Relaxed structures: amorphous Si70Ca24Al6 oxynitride with 68% N

A learned potential made each cell by melting and quenching, and DFT then relaxed it at 0 K.

A cell of the glass, with its volume free (Al3Ca10N39O18Si31), relaxed in r2SCAN+rVV10:
101
Lattice="10.9214 0 0 0 10.9214 0 0 0 10.9214" pbc="T T T"
N 10.69 3.837 0.095
O 3.014 1.25 0.326
Ca 1.788 7.134 0.494
O 4.419 3.383 0.619
Si 2.488 10.617 0.821
O 8.499 0.73 1.055
Si 5.594 10.443 1.119
Si 4.188 1.95 1.329
O 7.508 3.218 1.264
N 5.706 1.196 1.417
Ca 8.864 9.46 1.38
N 3.936 10.092 1.593
Si 5.857 7.729 1.652
Si 7.363 1.669 1.774
Si 10.717 3.996 1.756
N 1.35 0.127 2.012
O 6.433 6.269 1.971
N 6.577 9.271 1.972
Ca 4.272 5.196 2.13
O 9.945 5.174 2.45
O 2.132 6.158 2.368
N 0.354 2.685 2.6
O 4.454 7.718 2.552
N 3.3 2.094 2.805
Si 1.61 1.609 2.896
Ca 7.836 4.888 2.906
Si 3.843 9.173 3.032
N 10.276 9.772 3.445
Si 1.004 10.117 3.446
N 7.419 1.351 3.457
O 5.384 3.472 3.544
N 2.228 8.739 3.619
Si 2.312 6.885 3.789
Si 4.063 2.672 4.245
O 4.629 9.783 4.301
N 1.442 0.713 4.433
Si 6.552 2.44 4.405
Ca 6.819 10.192 4.376
N 3.765 6.115 4.484
Ca 9.605 1.709 4.562
O 8.435 8.3 4.828
N 1.286 6.135 4.942
N 6.997 6.092 5.046
Si 9.692 9.436 4.993
N 2.684 3.226 5.111
N 7.741 3.402 5.06
Si 5.225 6.246 5.308
N 5.187 1.885 5.376
Al 2.616 5.001 5.595
Si 1.896 1.805 5.719
N 0.014 8.549 5.803
Si 0.16 6.844 5.879
Si 8.172 7.047 5.852
N 9.006 10.704 5.868
Si 7.017 4.559 5.997
Ca 3.323 9.631 6.068
N 5.32 4.779 6.216
N 9.595 6.066 6.178
O 5.128 7.59 6.297
O 0.437 2.138 6.446
N 3.049 1.117 6.792
Si 4.652 1.824 7.072
N 2.906 5.264 7.43
O 7.77 4.544 7.461
O 0.885 7.125 7.49
N 7.666 7.39 7.455
Si 0.283 8.78 7.487
Si 9.295 5.122 7.646
O 5.612 0.628 7.739
Si 4.538 4.732 7.72
Si 5.982 7.445 7.72
Al 9.23 10.702 7.662
N 1.566 9.745 7.911
Si 10.795 2.301 8.029
N 10.434 3.972 8.194
Al 2.238 0.569 8.32
N 4.681 3.12 8.262
N 9.783 8.992 8.318
Si 2.054 6.325 8.444
N 5.802 8.898 8.508
N 9.662 1.223 8.591
N 5.328 6.062 8.655
O 1.276 1.937 8.941
Si 8.784 7.686 8.88
Si 5.237 10.47 8.919
N 9.458 6.082 9.075
N 3.051 7.599 9.114
N 3.591 10.523 9.117
Si 2.511 9.227 9.318
Si 10.671 4.916 9.687
N 1.26 5.631 9.724
Si 4.421 6.805 9.947
Ca 2.628 3.605 10.063
Si 6.539 8.781 10.101
Ca 6.281 3.64 10.266
N 8.092 8.26 10.294
N 6.098 10.42 10.402
N 1.713 9.468 10.783
Ca 10.341 1.443 10.917
O 3.724 5.709 10.883
N 5.378 7.798 10.918

A cell of the glass, with its volume free (Al3Ca11N39O19Si31), relaxed in r2SCAN+rVV10:
103
Lattice="10.9116 0 0 0 10.9116 0 0 0 10.9116" pbc="T T T"
N 6.372 10.439 0.048
Ca 2.167 10.204 0.34
Si 0.944 5.132 0.435
Si 3.262 6.947 0.397
N 7.51 5.119 0.583
Si 6.044 6.148 0.631
O 9.097 7.283 0.651
Ca 3.753 3.225 0.751
Al 10.13 8.684 1.075
N 10.382 5.053 1.335
O 2.225 1.338 1.451
Si 8.814 5.763 1.462
N 8.832 9.996 1.509
N 2.027 4.506 1.598
Si 7.105 10.285 1.575
Ca 0.36 2.398 1.739
O 4.564 1.13 2.038
N 2.891 7.178 2.069
O 5.525 3.402 2.285
N 5.851 6.374 2.317
O 6.452 9.028 2.381
N 7.046 0.822 2.617
Si 3.111 0.685 2.679
N 2.876 9.956 2.665
Si 2.418 5.676 2.821
Si 5.708 1.881 2.889
N 10.723 8.765 2.888
Si 9.63 10.06 3.026
Si 10.465 5.006 3.104
N 8.873 5.639 3.165
Al 5.284 4.879 3.335
Si 6.066 7.753 3.334
N 9.922 0.844 3.36
Si 3.218 8.45 3.361
N 0.817 6.025 3.644
N 10.709 3.483 3.744
Si 8.126 0.71 3.923
N 3.529 5.063 3.945
Si 0.519 7.68 4.103
N 2.826 1.416 4.203
N 4.699 8.178 4.256
Si 9.904 2.224 4.413
N 8.486 9.976 4.369
N 7.374 7.38 4.487
N 5.486 1.966 4.62
N 6.615 4.592 4.61
Si 7.916 5.704 4.622
N 2.041 8.182 4.623
Ca 1.392 10.447 4.657
N 8.199 2.181 4.785
Ca 1.916 3.562 4.784
Si 8.541 8.443 5.146
Si 6.706 3.022 5.288
N 10.185 7.799 5.379
Si 3.999 1.531 5.451
O 10.595 1.912 5.847
Ca 3.582 6.604 5.783
N 8.983 5.383 5.972
O 3.426 2.897 6.346
Ca 5.7 9.479 6.277
Si 10.169 6.427 6.467
N 4.127 0.34 6.686
O 8.05 8.657 6.681
N 1.285 0.099 6.833
N 6.707 2.986 6.957
Ca 8.983 3.309 7.149
Si 10.847 0.961 7.221
O 5.108 5.392 7.411
O 7.093 10.746 7.56
Si 2.7 0.256 7.681
N 0.381 6.349 7.676
Si 8.382 9.814 7.842
N 9.72 10.833 7.85
Si 5.883 4.045 7.887
Si 3.203 3.13 7.974
O 0.023 2.349 8.144
N 2.652 4.703 8.242
O 3.551 7.372 8.178
Ca 0.38 8.965 8.48
O 2.656 1.721 8.585
Ca 5.682 0.874 8.701
O 4.702 3.109 8.694
Al 4.092 5.785 8.848
O 5.296 9.253 8.79
Si 1.262 5.49 8.879
N 2.641 9.967 8.87
Si 3.718 8.747 9.033
O 6.589 4.569 9.221
N 8.681 8.888 9.238
O 8.659 6.102 9.315
N 8.881 3.307 9.506
Si 10.501 2.911 9.645
N 0.576 4.275 9.909
Si 8.039 4.666 9.905
Si 8.216 7.518 10.016
Ca 9.248 0.097 10.31
N 1.757 6.432 10.407
Si 5.699 8.976 10.449
N 6.604 7.532 10.613
O 10.73 1.706 10.686
N 3.968 8.458 10.728
N 4.474 5.734 10.771
O 0.183 9.388 10.754

A cell of the glass, with its volume free (Al2Ca11N38O17Si30), relaxed in r2SCAN+rVV10:
98
Lattice="10.6363 0 0 0 10.6363 0 0 0 10.6363" pbc="T T T"
Si 5.733 -0.001 0.233
Ca 9.269 4.692 0.298
Ca 4.356 2.708 0.526
N 4.099 7.451 0.657
O 5.234 4.948 0.768
Si 3.733 5.789 0.809
O 6.207 1.395 1.007
N 0.606 6.08 1.105
N 0.119 8.907 1.116
Ca 2.517 9.188 1.196
Si 9.554 10.171 1.352
Si 8.097 7.574 1.458
O 8.192 9.278 1.538
N 0.66 3.21 1.56
O 1.846 0.76 1.665
N 5.481 9.751 1.775
Si 5.109 8.049 1.925
Si 1.223 4.743 2.039
N 6.532 7.088 2.027
N 7.879 4.611 2.143
Si 6.351 5.263 2.087
Si 0.222 7.48 2.148
N 2.917 5.107 2.188
Si 5.805 0.75 2.538
Si 0.638 1.76 2.466
N 9.788 0.783 2.55
N 9.251 7.156 2.726
N 4.354 1.575 2.885
Si 2.894 0.835 3.067
Al 9.018 5.364 3.345
N 1.334 7.96 3.304
O 0.375 5.187 3.443
N 4.174 7.524 3.35
N 5.37 4.99 3.475
Si 3.849 5.727 3.513
N 6.971 1.194 3.602
O 3.095 9.961 3.728
Si 8.616 1.203 3.834
N 1.643 1.648 3.847
Si 2.764 8.303 4.108
O 9.255 2.678 4.373
Ca 6.451 6.95 4.37
Ca 5.493 2.909 4.69
Ca 9.697 8.402 4.841
N 2.9 5.65 4.916
Si 1.174 5.374 5
O 8.366 5.418 4.994
N 8.754 0.179 5.235
Si 1.774 2.265 5.407
N 0.998 3.758 5.369
Si 10.158 2.992 5.716
O 7.662 8.032 5.806
N 2.98 8.184 5.795
N 0.065 6.338 5.861
N 3.339 2.184 6
Ca 3.827 10.336 6.101
Si 3.675 6.631 6.226
N 0.343 1.589 6.29
Si 7.475 0.594 6.37
O 6.935 2.123 6.355
Si 9.247 5.597 6.397
N 5.382 6.633 6.448
Si 9.999 0.223 6.492
O 0.192 9.503 6.499
O 6.122 10.324 6.678
N 9.528 3.958 6.961
Si 6.9 7.187 6.98
Ca 1.135 7.666 7.4
N 8.243 6.231 7.649
N 8.684 0.491 7.691
Si 3.138 2.457 7.677
N 2.972 6.045 7.651
O 2.887 0.864 8.068
Ca 7.708 2.979 8.186
N 1.684 3.391 8.26
Si 0.033 3.992 8.337
Al 5.975 9.576 8.269
O 4.154 9.285 8.361
N 6.733 7.967 8.495
N 4.19 3.41 8.626
Si 2.94 4.638 8.585
N 0.115 5.521 8.993
Ca 4.659 6.99 8.988
N 9.422 8.734 8.996
Si 8.314 7.362 9.052
Si 8.588 10.303 9.209
Si 3.223 10.389 9.189
O 9.753 3.047 9.353
N 6.877 10.447 9.61
O 1.634 10.074 9.651
O 1.266 7.773 9.754
Si 0.175 9.108 10.021
Ca 0.81 1.758 10.066
Si 1.143 6.167 10.109
N 2.714 5.347 10.155
N 9.774 0.135 10.383
N 4.119 0.327 10.43
N 8.332 6.807 10.616

A cell of the glass, with its volume free (Al2Ca10N38O18Si31), relaxed in r2SCAN+rVV10:
99
Lattice="10.6771 0 0 0 10.6771 0 0 0 10.6771" pbc="T T T"
N 4.866 7.655 0.28
N 10.135 2.382 0.459
N 2.668 5.944 0.505
Si 4.424 5.945 0.499
O 6.394 2.208 0.565
Si 9.24 0.892 0.758
N 2.299 1.237 0.752
Ca 8.718 7.942 0.865
N 0.32 4.937 1.041
Si 5.363 9.204 0.977
N 10.311 10.283 0.958
Si 2.665 10.264 1.063
Si 10.034 3.67 1.663
O 5.02 5.13 1.746
O 6.8 8.883 1.673
N 4.134 9.92 1.841
Si 1.691 5.487 1.985
Al 7.223 2.527 2.112
N 8.389 3.997 2.202
N 8.512 1.201 2.274
O 1.714 9.659 2.349
O 2.405 4.142 2.44
Ca 3.695 2.274 2.468
Si 0.14 9.953 2.574
O 10.551 3.055 3.136
N 1.298 6.63 3.125
O 9.041 6.343 3.163
N 9.885 8.703 3.158
Si 5.007 5.56 3.375
O 4.816 7.145 3.428
Si 9.617 1.699 3.509
N 6.16 2.357 3.559
Si 8.198 5.007 3.611
Si 10.45 7.18 3.567
Ca 3.058 8.438 3.612
N 0.117 0.52 3.78
Ca 6.636 8.509 3.881
N 6.565 5.116 3.971
N 4.219 4.354 4.322
O 2.613 1.727 4.353
Si 5.717 3.685 4.569
Ca 1.938 3.981 4.606
Si 7.015 1.509 4.792
Si 1.327 1.023 4.98
N 8.726 1.836 4.966
N 6.521 10.621 4.994
N 10.479 7.147 5.306
N 8.639 4.938 5.419
Ca 9.948 9.551 5.575
N 2.809 7.731 5.813
O 1.473 10.311 5.806
N 6.466 2.841 6.026
O 7.947 7.708 5.983
N 0.631 2.192 6.104
Si 9.105 6.47 6.069
Si 1.354 6.981 6.145
N 5.399 8.496 6.31
O 1.502 5.397 6.359
Si 5.7 10.25 6.419
Si 9.67 1.962 6.473
Si 7.803 3.936 6.655
Si 4.123 7.373 6.768
O 4.76 5.872 6.899
N 4.545 0.669 7.029
Si 6.898 8.301 7.169
O 9.31 0.537 7.31
Si 5.448 2.079 7.431
O 0.797 7.998 7.407
N 8.996 3.112 7.506
Ca 2.583 9.635 7.573
N 7.088 9.909 7.554
Ca 0.236 4.358 7.723
Ca 2.558 2.157 7.781
N 9.305 6.378 7.792
N 4.468 3.319 7.932
N 6.974 4.796 7.909
Si 5.189 4.805 8.091
Si 7.999 0.421 8.326
N 3.802 7.794 8.457
N 6.684 1.627 8.57
Si 10.549 7.342 8.629
N 6.77 7.431 8.613
Si 7.835 6.084 8.726
N 1.033 6.274 9.269
Si 5.195 7.29 9.321
O 0.683 0.655 9.377
N 10.014 8.633 9.537
N 1.486 3.41 9.572
N 4.999 5.566 9.611
Ca 8.047 3.415 9.764
Al 2.474 7.466 9.885
N 8.224 0.546 10.077
Si 6.52 0.958 10.188
O 8.287 5.728 10.21
Si 0.416 9.791 10.15
Si 1.348 4.952 10.305
N 2.031 9.213 10.396
O 5.643 10.297 10.377
Si 1.092 1.953 10.474

A cell of the glass, with its volume free (Al3Ca11N39O19Si31), relaxed in r2SCAN+rVV10:
103
Lattice="10.8888 0 0 0 10.8888 0 0 0 10.8888" pbc="T T T"
Si 1.184 1.467 0.047
N 10.232 8.191 0.002
O 7.795 7.079 0.156
N 9.48 5.149 0.519
N 0.029 2.649 0.704
N 6.179 0.687 0.803
N 5.668 8.7 0.791
O 3.772 5.723 0.877
Si 5.86 2.401 0.981
N 4.302 3.066 1.227
N 1.862 9.202 1.198
Si 3.019 10.535 1.154
N 2.141 1.09 1.432
N 8.459 0.038 2.063
Si 3.975 4.651 2.059
Si 3.026 2.355 2.212
O 8.875 3.17 2.174
Si 9.06 5.123 2.193
Si 6.943 0.616 2.426
Si 10.497 2.844 2.384
O 4.006 10.151 2.39
N 6.461 2.275 2.598
N 2.427 3.924 2.62
O 9.272 6.727 2.64
Ca 7.254 8.597 2.618
N 7.467 4.973 2.842
Si 1.236 8.848 2.761
O 10.617 4.5 2.911
N 1.2 7.124 3.029
Si 7.551 3.316 3.217
N 10.462 9.075 3.253
Al 9.714 10.795 3.307
Al 1.392 5.242 3.395
N 10.618 1.641 3.508
N 4.746 5.11 3.492
Si 10.438 7.403 3.535
Si 4.578 0.039 3.74
N 3.497 1.493 3.652
N 6.226 10.72 3.754
Si 6.28 5.766 3.897
O 1.858 9.932 3.86
N 6.17 7.447 4.201
Si 2.421 0.471 4.627
O 7.835 2.927 4.777
Ca 3.667 7.193 4.909
O 9.603 0.016 5.123
Ca 3.571 3.638 5.056
O 10.319 6.933 5.122
Si 10.576 1.355 5.222
N 1.725 5.318 5.18
N 3.849 10.638 5.311
N 6.892 5.317 5.484
N 1.281 1.053 5.651
Ca 0.424 9.264 5.758
Ca 6.307 0.531 6.048
Si 6.969 3.741 5.988
Al 6.588 7.07 5.955
Si 0.438 5.883 6.069
N 5.621 2.791 6.334
O 10.005 2.236 6.505
O 4.994 6.793 6.732
N 2.596 8.582 6.695
Si 3.613 9.931 6.897
N 10.437 4.765 7.102
O 7.4 8.241 7.111
O 3.21 3.41 7.301
O 7.909 3.662 7.35
N 5.188 9.846 7.448
Si 9.498 3.411 7.548
N 0.65 6.932 7.494
Ca 1.353 2.406 7.601
O 10.821 10.142 7.723
Si 4.764 3.199 7.757
N 2.675 0.125 8.022
Si 2.138 7.639 8.054
Si 6.211 8.803 8.171
Si 4.76 6.206 8.256
Si 10.83 5.731 8.496
Ca 9.288 8.721 8.514
N 5.231 4.61 8.6
Si 1.235 10.28 8.679
O 4.77 1.853 8.802
N 3.198 6.55 8.771
O 9.359 6.394 9.095
N 5.833 7.328 9.114
N 9.613 3.075 9.214
Si 3.463 0.994 9.316
N 1.643 8.729 9.345
Ca 7.37 4.695 9.507
N 6.944 9.579 9.605
N 0.727 4.949 9.742
N 2.232 2.095 9.788
Ca 3.025 4.407 9.954
N 0.572 10.843 10.258
Si 10.451 3.946 10.449
Si 6.602 8.024 10.469
N 3.946 10.653 10.543
Ca 8.541 1.361 10.821
Si 9.418 6.763 10.765
Ca 3.56 7.687 10.83
Si 0.712 9.112 10.761
O 6.9 3.08 10.857
Si 5.642 10.217 10.856

A cell of the glass, with its volume free (Al3Ca10N39O18Si31), relaxed in r2SCAN+rVV10:
101
Lattice="10.8271 0 0 0 10.8271 0 0 0 10.8271" pbc="T T T"
O 8.979 6.47 0.156
N 3.172 0.142 0.339
N 2.645 8.244 0.3
N 3.492 5.574 0.377
N 9.058 9.275 0.362
Si 1.935 9.855 0.367
O 1.524 3.526 0.781
Si 5.196 5.496 0.836
Ca 4.878 9.339 0.777
Si 3.179 6.942 1.325
Al 8.592 7.643 1.336
N 0.861 10.116 1.7
Ca 3.78 1.972 1.829
N 5.544 4.126 1.77
Si 10.044 9.552 1.777
N 4.836 7.029 1.876
Ca 7.876 3.013 1.967
Si 0.827 3.482 2.33
O 0.306 5.148 2.327
N 10.193 7.834 2.298
O 10.187 2.781 2.4
O 2.047 7.073 2.53
N 6.005 10.15 2.529
O 7.413 7.536 2.598
Si 0.487 6.687 2.837
N 3.353 9.541 2.85
N 9.087 10.341 2.922
Si 1.796 9.831 3.116
Si 5.94 7.179 3.193
Si 4.965 4.449 3.306
Si 7.44 10.518 3.288
N 1.786 2.664 3.535
N 3.357 4.893 3.691
Si 4.774 9.85 3.709
N 7.29 1.334 3.887
N 4.77 2.872 4.046
N 6.034 5.635 3.988
Ca 10.548 1.263 4.107
Si 3.066 3.412 4.413
N 5.312 8.263 4.433
O 0.482 6.712 4.472
N 0.856 9.865 4.455
Si 5.657 1.574 4.639
Ca 9.419 8.657 4.584
N 4.591 0.284 4.802
Ca 3.232 6.816 4.787
N 7.407 9.852 5.128
Si 7.755 0.72 5.517
Si 6.153 5.618 5.671
Si 6.388 8.587 5.783
Si 1.212 9.383 6.03
N 9.281 0.919 6.13
O 3.155 3.241 6.124
Si 0.243 6.704 6.096
N 7.177 7.032 6.088
O 2.811 8.808 6.096
N 6.455 1.673 6.222
N 7.324 4.499 6.347
O 9.749 5.818 6.334
N 4.655 5.601 6.479
O 1.616 5.992 6.613
N 0.05 8.289 6.615
Ca 3.623 0.959 6.803
Si 8.231 5.862 6.946
O 1.262 10.735 6.945
Si 6.9 3.039 7.167
Si 4.009 4.228 7.258
N 5.495 8.982 7.26
Si 3.766 8.807 7.481
Si 9.051 0.915 7.797
N 5.408 3.469 8.017
N 8.127 2.374 8.231
Si 2.141 6.05 8.193
N 3.186 7.471 8.399
O 3.35 10.051 8.357
N 2.877 4.576 8.529
Ca 5.666 6.641 8.481
Al 6.205 10.302 8.508
N 8.15 10.412 8.497
Si 1.045 0.138 8.559
N 8.195 6.172 8.566
O 10.445 0.898 8.672
N 5.04 0.891 8.895
O 2.139 1.31 8.877
Ca 9.751 8.041 8.984
N 0.954 6.629 9.304
Si 5.292 2.5 9.429
Si 1.971 7.993 9.572
N 1.097 9.57 9.627
Si 3.51 0.973 9.766
Si 8.085 2.567 9.923
Si 7.925 5.495 10.116
O 6.558 9.782 10.241
Si 8.118 10.381 10.262
N 3.89 2.597 10.354
O 6.532 2.63 10.44
Al 2.862 4.072 10.388
N 6.331 5.87 10.503
N 8.689 3.987 10.552
O 8.464 1.132 10.735
Ca 10.723 5.022 10.77
